Relaxed crystal structures

Ga2Sb2Te5 (P-3m1), relaxed in rev-vdW-DF2:
{"group": "P-3m1", "cell": {"a": 4.21, "c": 17.412}, "sites": [["Sb", "2d", "1/3", "2/3", 0.1174], ["Ga", "2c", 0, 0, 0.3434], ["Te", "1a", 0, 0, 0], ["Te", "2d", "1/3", "2/3", 0.4194], ["Te", "2d", "1/3", "2/3", 0.7782]]}

Bi2Al2Te5 (P-3m1), relaxed in rev-vdW-DF2:
{"group": "P-3m1", "cell": {"a": 4.136, "c": 18.099}, "sites": [["Bi", "2d", "1/3", "2/3", 0.1201], ["Al", "2c", 0, 0, 0.3391], ["Te", "1a", 0, 0, 0], ["Te", "2d", "1/3", "2/3", 0.4135], ["Te", "2d", "1/3", "2/3", 0.7638]]}

Bi2Ga2Te5 (P-3m1), relaxed in rev-vdW-DF2:
{"group": "P-3m1", "cell": {"a": 4.257, "c": 17.629}, "sites": [["Bi", "2d", "1/3", "2/3", 0.1208], ["Ga", "2c", 0, 0, 0.3483], ["Te", "1a", 0, 0, 0], ["Te", "2d", "1/3", "2/3", 0.4222], ["Te", "2d", "1/3", "2/3", 0.7727]]}

In2Sb2Te5 (P-3m1), relaxed in rev-vdW-DF2:
{"group": "P-3m1", "cell": {"a": 4.331, "c": 17.593}, "sites": [["Sb", "2d", "1/3", "2/3", 0.112], ["In", "2c", 0, 0, 0.3369], ["Te", "1a", 0, 0, 0], ["Te", "2d", "1/3", "2/3", 0.4212], ["Te", "2d", "1/3", "2/3", 0.7866]]}

Bi2Ga2Te5 (P-3m1), relaxed in LDA:
{"group": "P-3m1", "cell": {"a": 4.157, "c": 17.197}, "sites": [["Bi", "2d", "1/3", "2/3", 0.1223], ["Ga", "2c", 0, 0, 0.348], ["Te", "1a", 0, 0, 0], ["Te", "2d", "1/3", "2/3", 0.4227], ["Te", "2d", "1/3", "2/3", 0.7679]]}

Ga2Sb2Te5 (P-3m1), relaxed in LDA:
{"group": "P-3m1", "cell": {"a": 4.111, "c": 16.979}, "sites": [["Sb", "2d", "1/3", "2/3", 0.1187], ["Ga", "2c", 0, 0, 0.3432], ["Te", "1a", 0, 0, 0], ["Te", "2d", "1/3", "2/3", 0.4202], ["Te", "2d", "1/3", "2/3", 0.7741]]}

Ga2As2Te5 (P-3m1), relaxed in rev-vdW-DF2:
{"group": "P-3m1", "cell": {"a": 4.095, "c": 16.845}, "sites": [["As", "2d", "1/3", "2/3", 0.109], ["Ga", "2c", 0, 0, 0.3317], ["Te", "1a", 0, 0, 0], ["Te", "2d", "1/3", "2/3", 0.4133], ["Te", "2d", "1/3", "2/3", 0.793]]}

Ga2Sb2Te5 (C2/m), relaxed in rev-vdW-DF2:
{"group": "C2/m", "cell": {"a": 7.334, "b": 4.183, "c": 17.47, "beta": 88.21}, "sites": [["Sb", "4i", 0.3267, 0, 0.1171], ["Ga", "4i", 1.0041, 0, 0.3431], ["Te", "2a", 0, 0, 0], ["Te", "4i", 0.3281, 0, 0.4191], ["Te", "4i", 0.6428, 0, 0.2217]]}

Ga2Sb2Te5 (P-3m1), relaxed in rev-vdW-DF2:
{"group": "P-3m1", "cell": {"a": 4.19, "c": 19.129}, "sites": [["Sb", "2d", "1/3", "2/3", 0.1078], ["Ga", "2d", "1/3", "2/3", 0.6476], ["Te", "1a", 0, 0, 0], ["Te", "2d", "1/3", "2/3", 0.4184], ["Te", "2d", "1/3", "2/3", 0.7921]]}
